Relaxed structures: P6/mmm TaB2(10-11) on P63/mmc SrCuAs(0001)

5 cells of TaB2(10-11) on 4 of SrCuAs(0001), with [1-543] along [11-20]; the film is strained by −0.2% and −4.6% in the plane and +1.3% along its normal. The learned potential PET-MAD placed the film on the substrate, for up to three pairs of terminations. DFT then relaxed up to 6 Å on each side of the interface, with the rest of the substrate held and the rest of the film rigid, and the same atoms of each slab alone.

The interface (24 As, 60 B, 24 Cu, 24 Sr and 30 Ta atoms), relaxed in r2SCAN+rVV10:
162
Lattice="-8.484 0 0 4.242 -7.3473 0 0 0 51.84" pbc="T T F"
Sr -4.182 -7.31 6.618
Sr -6.303 -3.636 6.618
As 2.095 -6.137 8.296
Cu -0.058 -4.932 8.31
As -0.026 -2.463 8.296
Cu -2.179 -1.258 8.31
As -2.114 -6.118 8.434
Cu -4.187 -4.866 8.448
As -4.235 -2.444 8.434
Cu -6.308 -1.192 8.448
Sr 0.011 -7.341 10.479
Sr -2.11 -3.667 10.479
Sr 2.11 -3.68 10.515
Sr -0.01 -0.006 10.515
Cu -2.121 -6.123 12.609
Cu 2.121 -6.123 12.609
As -4.242 -4.898 12.609
As 0 -4.898 12.609
Cu -4.242 -2.449 12.609
Cu 0 -2.449 12.609
As -6.363 -1.225 12.609
As -2.121 -1.225 12.609
Sr -2.121 -3.674 14.737
Sr 2.121 -3.674 14.737
Sr -4.242 0 14.737
Sr 0 0 14.737
As -2.121 -6.123 16.865
As 2.121 -6.123 16.865
Cu -4.242 -4.898 16.865
Cu 0 -4.898 16.865
As -4.242 -2.449 16.865
As 0 -2.449 16.865
Cu -6.363 -1.225 16.865
Cu -2.121 -1.225 16.865
Sr -2.121 -3.674 18.993
Sr 2.121 -3.674 18.993
Sr -4.242 0 18.993
Sr 0 0 18.993
Cu -2.121 -6.123 21.122
Cu 2.121 -6.123 21.122
As -4.242 -4.898 21.122
As 0 -4.898 21.122
Cu -4.242 -2.449 21.122
Cu 0 -2.449 21.122
As -6.363 -1.225 21.122
As -2.121 -1.225 21.122
Sr -2.121 -3.674 23.25
Sr 2.121 -3.674 23.25
Sr -4.242 0 23.25
Sr 0 0 23.25
As -2.121 -6.123 25.378
As 2.121 -6.123 25.378
Cu -4.242 -4.898 25.378
Cu 0 -4.898 25.378
As -4.242 -2.449 25.378
As 0 -2.449 25.378
Cu -6.363 -1.225 25.378
Cu -2.121 -1.225 25.378
Sr 0.018 -7.346 27.534
Sr -2.101 -3.671 27.527
Sr 2.103 -3.663 27.553
Sr -0.004 -0.021 27.553
As -4.234 -4.912 29.518
Cu -2.181 -6.154 29.617
Cu -4.303 -2.458 29.619
As -6.332 -1.227 29.623
As -2.091 -1.237 29.65
Cu 2.144 -6.054 29.689
As 0.008 -4.881 29.651
Cu 0.024 -2.39 29.775
Sr 0.107 -7.284 31.62
Sr -2.311 -3.765 31.617
B 1.607 -5.804 34.085
B -4.299 -4.312 34.092
B 0.769 -1.37 34.09
B -0.924 -7.239 34.177
B -1.791 -2.842 34.168
B 3.214 -5.615 34.267
B -0.182 -2.677 34.253
B -6.114 -1.205 34.321
Ta -3.097 -6.455 34.546
Ta 1.994 -3.506 34.538
Ta -1.382 -0.579 34.541
B 0.671 -7.079 34.6
Ta -0.534 -4.968 34.578
B -2.728 -4.141 34.606
Ta -3.959 -2.047 34.578
B 3.772 -6.575 36.219
B -2.171 -5.103 36.217
B 0.385 -3.638 36.239
B -5.566 -2.172 36.235
B -3.017 -0.691 36.214
Ta 1.597 -5.745 36.55
Ta -0.955 -7.218 36.561
Ta -4.35 -4.277 36.557
Ta -1.795 -2.806 36.558
Ta 0.746 -1.337 36.563
B -3.152 -6.349 36.894
B -0.607 -4.874 36.906
B 1.943 -3.413 36.905
B -4.003 -1.934 36.904
B -1.451 -0.471 36.89
B -2.575 -7.342 38.291
B -0.026 -5.875 38.285
B 2.518 -4.402 38.296
B -3.418 -2.935 38.283
B -0.875 -1.461 38.289
Ta 3.723 -6.477 38.67
Ta -2.218 -5.007 38.674
Ta 0.328 -3.538 38.681
Ta -5.61 -2.069 38.675
Ta -3.065 -0.599 38.675
B -1.03 -7.076 39.022
B 1.515 -5.606 39.022
B -4.424 -4.137 39.022
B -1.879 -2.668 39.022
B 0.667 -1.198 39.022
B 2.073 -6.573 40.422
B -3.866 -5.103 40.422
B -1.321 -3.634 40.422
B 1.224 -2.164 40.422
B -4.715 -0.695 40.422
Ta -2.671 -7.171 40.775
Ta -0.126 -5.702 40.775
Ta 2.419 -4.232 40.775
Ta -3.52 -2.763 40.775
Ta -0.975 -1.293 40.775
B 3.617 -6.307 41.126
B -2.322 -4.838 41.126
B 0.223 -3.368 41.126
B -5.716 -1.899 41.126
B -3.171 -0.429 41.126
B 4.183 -7.287 42.515
B -1.756 -5.817 42.515
B 0.789 -4.348 42.515
B -5.149 -2.878 42.515
B -2.604 -1.409 42.515
Ta 1.986 -6.418 42.869
Ta -3.952 -4.949 42.869
Ta -1.407 -3.479 42.869
Ta 1.138 -2.01 42.869
Ta -4.801 -0.54 42.869
B -2.739 -7.053 43.205
B -0.193 -5.584 43.205
B 2.352 -4.114 43.205
B -3.587 -2.645 43.205
B -1.042 -1.175 43.205
Ta 4.1 -7.139 44.862
B 0.351 -6.525 44.875
Ta -1.839 -5.67 44.862
B 2.896 -5.056 44.875
Ta 0.706 -4.2 44.862
B -3.043 -3.586 44.875
Ta -5.233 -2.731 44.862
B -0.498 -2.117 44.875
Ta -2.687 -1.261 44.862
B -6.436 -0.647 44.875
B 1.944 -6.346 45.29
B -3.994 -4.876 45.29
B -1.449 -3.407 45.29
B 1.096 -1.937 45.29
B -4.843 -0.468 45.29

The strained slab of P6/mmm TaB2(10-11) alone (60 B and 30 Ta atoms), relaxed in r2SCAN+rVV10:
90
Lattice="-8.484 0 0 4.242 -7.3473 0 0 0 25.6" pbc="T T F"
B -0.933 -7.235 7.203
B 1.609 -5.767 7.199
B -4.325 -4.294 7.199
B -1.785 -2.827 7.199
B 0.766 -1.355 7.199
B 0.662 -7.06 7.529
B 3.209 -5.593 7.463
B -2.731 -4.121 7.531
B -0.184 -2.654 7.463
B -6.124 -1.182 7.527
Ta -3.096 -6.433 7.642
Ta -0.549 -4.963 7.642
Ta 1.995 -3.497 7.64
Ta -3.943 -2.025 7.643
Ta -1.395 -0.557 7.64
B 3.76 -6.55 9.307
B -2.178 -5.081 9.307
B 0.367 -3.611 9.308
B -5.572 -2.142 9.306
B -3.026 -0.672 9.306
Ta -0.963 -7.191 9.644
Ta 1.582 -5.721 9.645
Ta -4.356 -4.252 9.644
Ta -1.812 -2.783 9.643
Ta 0.734 -1.313 9.645
B -3.16 -6.324 9.987
B -0.614 -4.854 9.987
B 1.931 -3.386 9.985
B -4.008 -1.914 9.988
B -1.462 -0.447 9.985
B -2.581 -7.32 11.374
B -0.035 -5.85 11.374
B 2.51 -4.38 11.374
B -3.429 -2.911 11.373
B -0.884 -1.442 11.374
Ta 3.714 -6.457 11.754
Ta -2.225 -4.987 11.755
Ta 0.321 -3.518 11.754
Ta -5.618 -2.049 11.754
Ta -3.073 -0.579 11.755
B -1.038 -7.056 12.103
B 1.508 -5.587 12.103
B -4.431 -4.117 12.103
B -1.886 -2.648 12.103
B 0.659 -1.178 12.103
B 2.065 -6.553 13.503
B -3.874 -5.083 13.503
B -1.328 -3.614 13.503
B 1.217 -2.144 13.503
B -4.722 -0.675 13.503
Ta -2.679 -7.151 13.857
Ta -0.134 -5.681 13.857
Ta 2.411 -4.212 13.857
Ta -3.527 -2.743 13.857
Ta -0.982 -1.273 13.857
B 3.609 -6.287 14.207
B -2.33 -4.818 14.207
B 0.215 -3.348 14.207
B -5.723 -1.879 14.207
B -3.178 -0.409 14.207
B 4.175 -7.267 15.596
B -1.763 -5.797 15.596
B 0.782 -4.328 15.596
B -5.157 -2.858 15.596
B -2.612 -1.389 15.596
Ta 1.979 -6.398 15.95
Ta -3.96 -4.929 15.95
Ta -1.415 -3.459 15.95
Ta 1.13 -1.99 15.95
Ta -4.808 -0.52 15.95
B -2.746 -7.033 16.287
B -0.201 -5.564 16.287
B 2.344 -4.094 16.287
B -3.594 -2.625 16.287
B -1.049 -1.155 16.287
Ta 4.092 -7.119 17.943
Ta -1.847 -5.65 17.943
Ta 0.699 -4.18 17.943
Ta -5.24 -2.711 17.943
Ta -2.695 -1.241 17.943
B 0.343 -6.505 17.956
B 2.888 -5.036 17.956
B -3.05 -3.566 17.956
B -0.505 -2.097 17.956
B -6.444 -0.627 17.956
B 1.937 -6.326 18.371
B -4.002 -4.856 18.371
B -1.457 -3.387 18.371
B 1.089 -1.917 18.371
B -4.85 -0.448 18.371
